Relaxed structures: amorphous Zn76Ge24 oxide

A learned potential made each cell by melting and quenching, and DFT then relaxed it at 0 K.

A cell of the glass, with its volume free (Ge11O56Zn34), relaxed in r2SCAN+rVV10:
101
Lattice="10.9651 0 0 0 10.9651 0 0 0 10.9651" pbc="T T T"
O 5.927 5.766 0.029
Zn 5.136 2.62 0.139
Zn 2.018 3.248 0.095
O 10.458 6.008 0.059
Zn 1.076 7.269 0.217
O 8.278 4.114 0.378
Zn 6.251 7.703 0.395
O 8.834 10.62 0.435
O 4.64 10.795 0.479
Zn 2.671 0.566 0.631
Ge 10.014 4.445 0.594
O 3.138 4.682 0.722
Zn 10.779 9.998 0.668
O 8.103 7.518 0.89
Zn 0.049 2.067 1.586
O 1.987 2.019 1.706
O 4.924 8.021 1.746
O 6.037 2.768 1.77
O 1.878 6.88 1.945
O 10.616 8.466 1.945
Ge 4.416 9.641 1.888
Zn 8.626 0.155 2.325
O 10.57 0.396 2.271
O 9.974 3.802 2.299
Ge 2.72 5.406 2.254
Ge 8.966 8.015 2.338
O 2.765 10.111 2.258
Zn 7.977 3.181 2.498
O 4.37 5.566 3.009
Zn 5.84 1.269 3.097
O 8.173 9.385 3.089
O 5.348 10.382 3.207
Zn 5.382 3.877 3.349
O 1.881 4.311 3.304
Zn 0.984 7.955 3.342
Zn 2.583 2.471 3.446
O 7.773 1.39 3.485
O 8.972 6.782 3.578
Zn 0.422 0.366 3.973
O 4.449 2.326 4.046
O 7.189 4.222 3.979
Zn 0.052 4.577 3.958
Zn 6.614 9.27 4.183
Zn 7.369 6.058 4.314
O 3.084 7.897 4.346
Zn 2.889 9.909 4.31
Ge 4.366 6.738 4.382
O 5.977 7.386 4.535
O 0.975 9.508 4.543
O 0.502 6.422 4.581
O 1.825 1.46 4.939
O 10.316 3.566 5.384
O 10.079 0.567 5.547
Zn 8.12 0.749 5.458
Zn 9.852 6.874 5.453
Zn 8.409 3.661 5.618
O 3.678 5.708 5.646
Zn 3.822 1.423 5.67
Zn 1.956 6.686 5.761
O 3.927 10.45 5.851
O 7.014 10.03 5.952
Zn 0.32 2.109 6.15
O 8.416 5.724 6.13
Zn 10.794 9.85 6.065
O 7.593 2.216 6.523
Zn 5.332 9.089 6.639
O 9.856 8.307 6.732
Zn 4.26 4.517 7.023
O 4.305 2.575 7.167
O 6.184 4.684 7.155
O 6.621 7.63 7.248
Zn 8.072 8.95 7.18
Ge 7.222 6.027 7.415
O 3.731 8.252 7.424
Zn 2.836 9.994 7.422
O 1.383 6.953 7.598
Zn 6.282 2.685 7.736
O 0.941 10.063 7.817
O 1.228 1.786 8.012
Zn 0.088 8.244 8.306
Ge 2.941 7.06 8.44
Zn 3.206 1.813 8.528
O 3.681 5.472 8.6
O 4.039 10.909 8.693
O 9.625 0.6 8.824
Ge 0.426 0.481 8.887
O 7.996 5.804 9.057
O 8.439 9.017 9.082
O 6.742 0.351 9.481
O 6.242 3.318 9.614
Ge 8.382 10.642 9.731
O 5.614 8.654 9.821
Ge 5.263 10.318 9.794
Ge 7.082 4.738 10.193
O 2.782 7.387 10.164
Zn 9.177 7.486 10.241
O 10.898 8.481 10.175
O 3.45 2.161 10.374
O 1.015 0.206 10.522
Zn 4.089 5.88 10.511
O 0.086 3.189 10.878

A cell of the glass, with its volume free (Ge11O57Zn35), relaxed in r2SCAN+rVV10:
103
Lattice="10.8961 0 0 0 10.8961 0 0 0 10.8961" pbc="T T T"
O 9.799 1.886 0.196
Zn 9.32 10.716 0.169
O 5.582 0.226 0.368
Ge 0.657 2.127 0.359
Zn 8.282 6.2 0.553
O 3.842 2.727 0.822
Ge 5.38 3.569 0.844
Zn 3.072 8.287 0.904
Zn 6.459 8.77 0.896
O 6.819 2.526 0.992
O 10.769 9.732 0.963
O 2.61 10.23 0.964
Ge 10.831 7.984 1.129
O 7.791 10.22 1.202
O 9.429 4.667 1.367
O 6.662 6.773 1.377
Zn 8.764 2.929 1.528
Ge 6.906 0.806 1.716
O 4.722 8.775 1.842
Zn 4.23 10.727 1.788
O 9.343 7.389 1.858
O 1.059 1.661 2.005
O 1.478 7.742 1.968
Zn 1.136 10.572 2.193
O 5.13 4.559 2.308
Zn 2.733 2.603 2.423
O 8.302 1.454 2.754
O 5.627 0.57 2.893
Zn 6.508 5.671 2.968
Zn 9.614 5.43 3.108
Zn 1.827 6.238 3.069
O 2.091 4.265 3.225
Zn 8.247 7.961 3.575
Zn 4.493 8.139 3.58
Zn 3.913 4.648 3.868
O 3.448 1.633 4.045
O 7.969 6.047 4.035
O 0.138 6.371 4.054
O 3.472 6.59 4.053
O 1.512 10.342 4.071
O 6.401 8.289 4.24
O 9.307 9.377 4.218
Zn 8.288 2.609 4.35
Zn 0.688 3.719 4.441
O 6.454 3.306 4.461
O 9.658 3.94 4.525
Zn 5.393 1.365 4.636
Zn 8.302 10.729 4.936
Ge 2.186 0.803 4.969
Zn 0.099 9.353 5.041
O 0.945 2.006 5.267
O 4.093 8.914 5.449
O 6.437 10.743 5.623
O 4.431 4.807 5.738
Zn 8.468 5.159 5.719
Ge 5.839 9.074 5.733
Ge 0.341 6.469 5.789
O 8.537 1.461 5.93
Ge 5.848 3.845 6.046
Zn 3.659 6.645 6.013
O 1.108 8.009 6.046
O 1.284 4.942 6.098
O 2.787 0.294 6.549
Zn 10.393 1.562 6.465
O 5.361 2.204 6.544
O 9.718 6.304 6.619
O 10.667 10.502 6.656
O 7.063 4.682 6.985
Zn 2.628 9.191 6.955
O 6.194 8.224 7.207
Zn 7.099 1.324 7.346
Zn 3.625 1.815 7.426
Ge 1.112 4.134 7.727
O 3.237 7.402 7.687
O 10.672 2.991 7.801
O 2.663 3.431 8.083
Ge 10.532 9.768 8.243
O 9.311 8.503 8.422
Zn 9.756 6.626 8.558
Zn 7.425 8.91 8.586
O 6.706 10.756 8.615
O 0.716 5.559 8.678
Zn 4.715 8.112 8.745
O 1.261 9.204 8.72
O 7.689 2.494 8.769
Zn 7.322 4.31 9.017
O 4.517 1.777 9.149
Zn 9.462 2.073 9.087
O 4.002 9.96 9.128
O 9.793 0.122 9.217
Zn 1.948 7.04 9.219
Ge 5.267 0.25 9.534
O 8.753 5.476 9.724
Zn 2.966 2.814 9.943
Zn 2.248 10.419 9.943
O 1.567 1.317 9.994
O 6.291 8.056 9.95
O 5.757 4.602 10.364
O 3.516 7.079 10.412
O 0.155 7.074 10.537
Zn 10.677 5.086 10.648
Zn 5.321 6.467 10.816
O 1.156 3.767 10.892

A cell of the glass, with its volume free (Ge11O57Zn35), relaxed in r2SCAN+rVV10:
103
Lattice="10.7431 0 0 0 10.7431 0 0 0 10.7431" pbc="T T T"
Zn 2.449 3.021 0.235
O 4.857 4.17 0.179
Zn 0.846 5.736 0.238
O 6.4 8.927 0.166
O 0.529 10.164 0.224
O 5.78 1.24 0.373
O 9.769 6.356 0.426
O 4.465 7.057 0.576
O 9.116 3.772 0.676
Zn 3.766 0.513 0.943
O 8.84 0.928 0.877
Zn 2.781 8.248 0.904
Ge 5.325 2.748 1.13
O 0.86 2.532 1.328
Zn 3.725 5.373 1.26
Ge 5.902 7.721 1.372
O 9.405 8.834 1.464
Ge 10.028 10.461 1.476
O 7.15 6.538 1.648
O 3.707 2.427 1.793
O 1.833 5.334 1.883
Zn 10.622 3.973 2.222
O 6.57 3.204 2.264
Zn 8.952 7.088 2.271
Zn 8.162 2.166 2.377
O 2.848 10.513 2.594
Zn 1.83 1.511 2.72
Zn 6.48 5.05 2.763
O 2.518 7.759 2.757
O 0.027 0.252 2.997
O 4.545 5.302 3.008
O 5.447 8.355 2.997
O 10.355 5.795 3.092
Ge 1.294 6.489 3.263
O 9.488 3.119 3.571
O 8.052 0.683 3.751
Zn 1.416 9.67 3.754
Zn 4.262 9.812 3.774
Zn 4.046 6.986 3.906
Zn 3.296 4.185 3.991
O 8.57 7.974 4.032
O 5.23 0.737 4.093
O 2.341 2.541 4.271
O 0.591 7.955 4.256
O 7.379 5.559 4.361
Zn 9.77 1.279 4.469
Zn 9.069 4.715 4.586
O 2.171 5.73 4.608
Zn 6.765 7.713 4.617
Ge 6.773 0.458 4.895
Zn 4.107 1.909 5.096
Ge 9.841 7.74 5.176
O 1.448 0.136 5.334
O 4.559 3.749 5.508
O 5.202 6.855 5.481
O 6.701 9.574 5.529
Zn 5.989 5.019 5.601
O 3.606 9.131 5.633
Zn 1.218 2.224 5.821
O 9.927 6.094 5.956
O 10.108 1.959 6.188
O 6.906 1.554 6.264
Zn 1.138 5.562 6.288
O 9.939 9.078 6.319
Ge 2.649 10.355 6.485
O 3.583 1.088 6.839
O 7.407 4.331 6.83
Zn 3.929 7.234 6.867
O 1.742 3.792 6.953
Zn 3.693 3.917 7.236
Zn 6.145 9.08 7.237
O 2.079 6.852 7.366
O 7.721 7.72 7.395
Ge 6.949 2.782 7.52
Zn 8.455 5.829 7.617
Zn 9.505 1.244 7.815
Ge 9.006 8.847 7.817
O 4.308 5.519 8.132
O 1.961 9.946 8.059
O 5.344 2.989 8.254
Zn 1.247 8.222 8.365
O 4.857 8.177 8.364
Zn 0.63 3.657 8.535
O 8.632 10.374 8.552
Zn 4.415 1.3 8.66
O 7.991 2.212 8.809
O 9.848 4.867 8.768
O 10.13 7.936 8.787
O 5.78 10.574 8.785
O 0.177 1.835 9.076
Zn 2.769 6.064 9.109
Zn 5.66 4.893 9.311
Zn 1.476 0.415 9.549
O 7.407 5.577 9.513
Ge 5.083 9.221 9.736
Zn 7.333 0.666 9.942
O 1.855 4.501 9.894
O 3.04 1.462 9.989
Ge 8.892 5.082 10.261
O 1.685 7.407 10.261
Zn 10.415 8.26 10.637
O 3.658 9.634 10.642
Zn 10.103 2.226 10.742

A cell of the glass, with its volume free (Ge11O56Zn34), relaxed in r2SCAN+rVV10:
101
Lattice="10.7379 0 0 0 10.7379 0 0 0 10.7379" pbc="T T T"
O 3.706 6.899 0.008
O 3.7 1.544 0.105
Zn 4.541 5.249 0.186
O 2.758 4.187 0.295
O 9.065 5.557 0.277
O 8.358 2.878 0.424
Zn 7.074 1.314 0.539
O 8.337 8.059 0.499
Zn 4.396 8.863 0.49
Zn 7.279 4.733 0.688
Zn 2.044 7.568 0.703
Zn 2.205 0.397 0.793
O 8.775 0.367 0.837
O 5.491 3.75 0.863
O 0.357 6.801 0.93
O 0.012 3.425 1.192
Ge 9.684 1.933 1.365
Ge 4.557 2.374 1.4
Zn 10.196 9.819 1.473
O 0.441 0.814 1.655
Zn 1.809 3.711 1.896
O 5.796 1.267 1.959
Zn 10.252 5.293 2.009
O 6.85 6.019 2.14
O 5.398 8.816 2.095
Zn 8.244 7.386 2.362
O 2.464 7.755 2.586
O 3.046 0.033 2.654
O 3.404 2.809 2.727
Zn 5.336 7.085 2.849
Zn 5.032 10.49 2.896
O 8.857 2.089 2.953
O 9.356 8.929 2.993
O 1.225 5.064 3.145
O 4.02 5.7 3.228
Zn 2.091 1.387 3.618
O 9.211 5.954 3.567
Ge 2.399 6.286 3.56
Zn 2.427 9.262 3.683
Zn 7.376 5.253 3.87
Zn 4.365 3.969 4.08
O 0.559 2.412 4.323
O 6.286 3.64 4.329
O 0.77 10.092 4.438
Ge 9.615 1.968 4.493
O 6.305 6.826 4.62
Ge 9.888 9.454 4.565
O 5.448 0.395 4.709
Zn 10.459 6.373 4.992
O 1.715 7.044 5.003
O 9.044 0.268 5.07
O 2.819 1.275 5.523
O 8.734 3.212 5.474
O 3.177 4.321 5.544
O 3.254 9.397 5.574
Zn 7.129 10.624 5.608
Zn 1.505 3.509 5.76
O 9.712 8.2 5.759
Ge 4.182 0.187 5.906
Ge 6.923 3.046 5.854
Zn 1.541 10.621 6.116
Ge 6.181 7.342 6.266
O 0.29 5.149 6.36
Zn 2.916 7.632 6.369
O 6.256 9.098 6.416
O 7.053 1.517 6.683
O 0.357 2.315 6.949
Zn 4.276 4.588 7.047
O 4.623 6.726 7.022
Zn 9.833 3.902 7.097
O 6.153 4.064 7.059
O 7.523 6.633 7.144
Zn 8.874 8.031 7.526
O 4.499 0.317 7.613
O 0.936 10.419 7.869
Zn 0.823 6.103 8.012
O 2.158 7.528 8.167
Ge 0.342 1.279 8.347
Zn 7.191 5.153 8.38
Zn 6.115 10.08 8.371
Zn 7.788 2.036 8.547
O 3.577 3.414 8.498
O 8.586 3.809 8.487
O 7.862 9.166 8.687
O 9.966 6.967 8.779
O 9.465 1.076 8.916
Zn 4.046 7.374 8.893
Zn 4.545 1.715 9.018
O 0.765 4.417 9.046
Zn 1.416 9.062 9.192
O 6.374 1.124 9.462
O 5.29 8.732 9.501
O 1.418 1.833 9.645
Ge 2.159 3.477 9.566
Zn 8.97 10.147 9.842
O 6.291 5.824 9.908
Zn 6.879 7.72 9.985
Zn 9.795 4.025 10.089
O 10.553 9.039 10.394
Ge 9.793 7.237 10.538
O 2.562 9.409 10.733

A cell of the glass, with its volume free (Ge11O57Zn35), relaxed in r2SCAN+rVV10:
103
Lattice="10.8381 0 0 0 10.8381 0 0 0 10.8381" pbc="T T T"
Zn 0.613 9.073 0.045
O 10.446 5.557 0.11
Zn 8.021 1.578 0.212
O 8.619 10.535 0.164
Zn 4.109 5.566 0.319
O 5.327 7.054 0.263
O 6.093 1.3 0.614
Zn 4.946 2.772 0.839
Zn 9.037 6.992 0.984
O 9.313 2.507 1.291
O 10.739 7.95 1.447
O 5.002 9.429 1.446
O 2.09 2.863 1.554
Zn 0.893 6.262 1.603
O 2.799 6.546 1.553
O 5.014 4.416 1.73
O 1.726 10.034 1.685
Ge 5.528 0.202 1.924
Zn 3.117 8.654 1.894
Zn 6.063 7.782 1.963
O 7.874 8.048 2.016
Zn 8.382 9.831 1.968
O 8.307 5.285 2.255
Zn 2.261 0.944 2.353
O 4.252 1.222 2.633
Zn 9.978 1.585 2.765
Zn 0.237 9.331 2.802
O 6.928 0.079 2.931
O 0.278 4.898 2.92
Zn 6.514 4.898 2.852
Zn 3.586 5.237 2.919
O 5.344 6.545 3.301
O 9.626 10.587 3.285
Zn 1.479 3.457 3.394
Ge 9.448 4.736 3.447
O 0.869 1.65 3.679
O 3.711 8.882 3.826
O 9.148 3.057 4.118
O 3.263 3.681 4.113
Zn 4.703 2.363 4.196
O 6.407 3.452 4.23
O 0.813 8.505 4.416
Ge 4.314 7.378 4.487
Zn 7.929 10.617 4.536
O 2.917 6.305 4.611
O 9.274 5.492 5.012
O 8.275 8.842 5.144
Zn 2.323 9.439 5.142
Ge 7.725 2.877 5.227
O 2.499 0.479 5.531
Zn 10.147 9.238 5.466
Zn 0.633 1.279 5.587
Zn 1.095 6.816 5.594
O 7.832 1.234 5.814
Zn 3.039 4.613 5.791
Zn 8.824 7.05 5.967
O 5.173 7.528 5.958
O 4.929 1.866 6.05
O 1.135 4.875 6.186
Zn 6.82 8.737 6.403
Zn 10.042 4.425 6.537
O 5.625 10.135 6.587
O 10.51 7.625 6.712
O 10.809 10.579 6.669
Ge 3.512 1.167 6.764
O 7.94 3.802 6.753
O 10.606 2.495 6.91
O 2.404 8.25 6.884
Zn 4.224 8.986 7.183
O 4.158 5.083 7.293
O 7.402 7.097 7.258
Zn 6.476 0.779 7.354
Zn 5.73 6.169 7.448
Zn 9.647 0.976 7.702
O 2.836 2.515 7.676
Zn 0.68 8.992 7.797
Zn 1.204 3.572 7.871
Zn 2.89 6.597 7.973
O 3.568 10.768 8.089
O 8.205 10.617 8.246
Zn 4.433 3.492 8.359
O 9.773 5.353 8.359
O 6.06 2.373 8.469
Ge 7.427 3.489 8.48
O 4.572 7.548 8.574
O 1.769 5.342 8.918
Zn 8.176 6.427 8.873
O 6.784 5.017 9.032
Ge 0.228 6.089 9.321
O 8.658 2.686 9.438
O 0.65 7.771 9.4
O 0.972 10.377 9.44
Ge 2.676 10.663 9.614
O 6.178 9.572 9.676
Ge 7.959 9.589 9.668
O 0.808 2.941 9.775
O 8.574 7.955 9.946
Ge 4.936 8.416 10.082
O 3.748 3.787 10.271
O 3.322 9.165 10.323
O 3.106 1.211 10.589
Ge 2.274 2.804 10.671
Zn 10.032 3.58 10.74

A cell of the glass, with its volume free (Ge11O57Zn35), relaxed in r2SCAN+rVV10:
103
Lattice="10.8383 0 0 0 10.8383 0 0 0 10.8383" pbc="T T T"
O 8.056 10.673 0.048
Zn 0.328 6.002 0.13
O 5.564 6.248 0.233
O 4.924 9.986 0.489
Zn 8.799 7.76 0.563
O 8.616 2.495 1.035
O 10.605 7.632 1.121
O 3.388 4.103 1.211
O 10.774 4.412 1.194
Zn 3.833 6.157 1.186
Zn 6.702 9.679 1.154
Ge 8.728 0.737 1.409
O 6.413 3.902 1.37
Zn 0.693 9.507 1.385
Zn 6.714 5.896 1.788
O 7.381 7.993 1.837
O 2.438 10.471 1.835
O 10.36 0.289 1.857
Zn 2.697 1.549 1.851
O 4.638 1.824 1.874
Ge 3.933 9.574 1.899
O 3.602 7.882 2.037
Ge 9.345 3.824 2.059
Ge 4.922 3.613 2.234
Zn 1.612 4.275 2.251
O 8.466 5.279 2.511
O 7.523 0.203 2.577
O 4.886 5.383 2.796
Zn 10.683 7.082 3.017
O 1.761 2.576 3.143
Zn 5.875 0.989 3.255
Zn 0.122 1.385 3.32
O 1.435 5.883 3.289
O 4.988 9.961 3.254
O 0.859 8.836 3.403
O 9.742 2.932 3.518
Zn 2.374 7.658 3.476
Zn 7.654 8.293 3.731
O 5.606 2.969 3.902
O 9.333 7.27 4.314
Zn 8.247 5.641 4.504
Zn 4.884 6.179 4.553
O 6.644 6.821 4.673
Zn 1.235 9.857 4.969
O 0.698 0.911 5.087
Zn 2.169 5.459 5.119
O 3.217 7.056 5.109
Zn 1.743 2.547 5.196
Zn 4.742 9.839 5.164
O 5.943 0.636 5.283
Zn 9.173 2.839 5.417
Ge 4.873 2.95 5.499
O 7.818 9.228 5.5
O 8.838 0.978 5.672
O 4.196 4.624 5.656
O 3.499 1.915 5.758
O 8.134 4.334 5.802
Zn 9.636 8.272 5.908
O 2.936 9.88 5.887
Ge 7.432 0.04 6.02
O 1.182 4.2 5.997
Zn 6.799 7.496 6.514
O 5.194 8.557 6.603
Zn 10.562 0.499 6.741
Zn 3.221 8.134 6.728
O 0.129 9.339 6.675
O 5.777 3.051 7.037
Zn 3.061 0.54 7.119
O 8.636 6.979 7.13
O 10.061 2.937 7.352
Zn 7.461 4.204 7.528
Zn 0.289 4.533 7.58
Zn 4.649 4.785 7.561
O 6.979 10.825 7.747
O 1.412 0.983 7.982
O 6.267 5.748 8.085
O 1.914 7.529 8.073
Zn 5.796 1.496 8.214
Zn 5.287 9.401 8.372
O 9.541 0.432 8.45
O 4.309 0.173 8.559
Zn 0.597 9.036 8.577
Ge 9.498 2.145 8.814
O 3.166 4.845 8.784
Ge 9.192 6.814 8.768
O 7.955 2.993 9.045
O 10.56 5.697 9.001
O 4.414 7.424 9.029
Zn 8.279 9.915 9.078
Ge 2.873 6.585 9.213
O 6.752 8.51 9.293
O 9.664 8.412 9.361
Ge 6.168 6.841 9.555
Ge 1.181 0.962 9.723
O 5.216 2.471 9.84
O 8.028 6.349 10.049
O 10.757 2.194 10.067
Zn 3.534 3.479 10.189
O 0.986 10.11 10.197
Zn 4.356 0.785 10.473
O 2.549 1.717 10.606
Zn 6.901 3.033 10.655
O 2.219 6.452 10.816
